Relaxed surfaces of ZnAs2O4 (P42/mbc)

Miller indices refer to the conventional cell with roughly a = 8.4 Å, c = 5.7 Å. A slab's termination, or an adsorbate's site, needn't be the most stable one. Unless it was free, the lattice is the bulk crystal's, which may come from another functional.

A (210) slab (24 As, 48 O and 12 Zn atoms), relaxed in r2SCAN with the first 46 atoms held:
84
Lattice="5.6557 0 0 0 18.7923 0 0 0 28.5484" pbc="T T F"
As 0 11.391 11.296
O 2.828 4.337 11.74
As 2.828 12.959 11.819
O 0 18.155 11.799
O 2.828 18.522 11.921
O 0 4.215 12.107
As 2.828 2.677 12.262
Zn 1.414 5.638 12.378
Zn 4.242 5.638 12.378
As 2.828 8.598 12.493
O 0 7.061 12.648
O 2.828 11.546 12.834
As 2.828 17.108 12.936
O 2.828 6.938 13.015
O 0 11.913 12.956
As 0 18.677 13.459
O 1.414 9.166 13.554
O 4.242 9.166 13.554
O 1.414 17.616 14.027
O 4.242 17.616 14.027
As 0 8.075 14.062
Zn 1.414 11.275 14.257
Zn 4.242 11.275 14.257
O 1.414 4.935 14.487
O 4.242 4.935 14.487
As 0 14.476 14.452
O 1.414 13.385 14.96
O 4.242 13.385 14.96
As 0 3.874 15.055
O 2.828 15.612 15.498
As 2.828 5.442 15.578
O 0 10.638 15.557
O 2.828 11.005 15.68
O 0 15.49 15.866
As 2.828 13.953 16.021
Zn 1.414 16.913 16.136
Zn 4.242 16.913 16.136
As 2.828 1.081 16.251
O 0 18.336 16.406
O 2.828 4.029 16.592
O 0 4.396 16.715
As 2.828 9.591 16.694
O 2.828 18.214 16.774
As 0 11.16 17.217
O 1.414 1.649 17.312
O 4.242 1.649 17.312
O 1.413 0.497 6.909
O 4.242 0.497 6.909
As 0 18.398 7.592
As 2.828 1.156 7.813
O 0 0.399 9.204
O 2.828 18.78 9.172
Zn 1.41 0.086 10.523
Zn 4.246 0.086 10.523
As 0 3.198 10.671
O 1.413 12.436 10.789
O 4.243 12.436 10.789
O 1.407 2.13 11.197
O 4.249 2.13 11.197
O 1.411 10.091 17.783
O 4.244 10.091 17.783
As 0 0.607 17.852
Zn 1.414 3.788 18.077
Zn 4.242 3.788 18.077
As 0 6.975 18.271
O 1.418 5.881 18.736
O 4.238 5.881 18.736
O 0 3.051 19.265
O 2.828 3.516 19.439
O 2.828 8.062 19.4
O 0 7.986 19.686
As 2.828 6.373 19.842
Zn 1.417 9.432 19.821
Zn 4.239 9.432 19.821
O 0 10.68 20.35
As 2.828 12.286 20.381
As 2.828 2.055 20.463
O 2.828 10.526 20.654
As 0 3.493 20.998
O 1.411 12.717 21.413
O 4.245 12.717 21.413
O 1.412 2.484 21.501
O 4.244 2.484 21.501
As 0 11.666 21.837
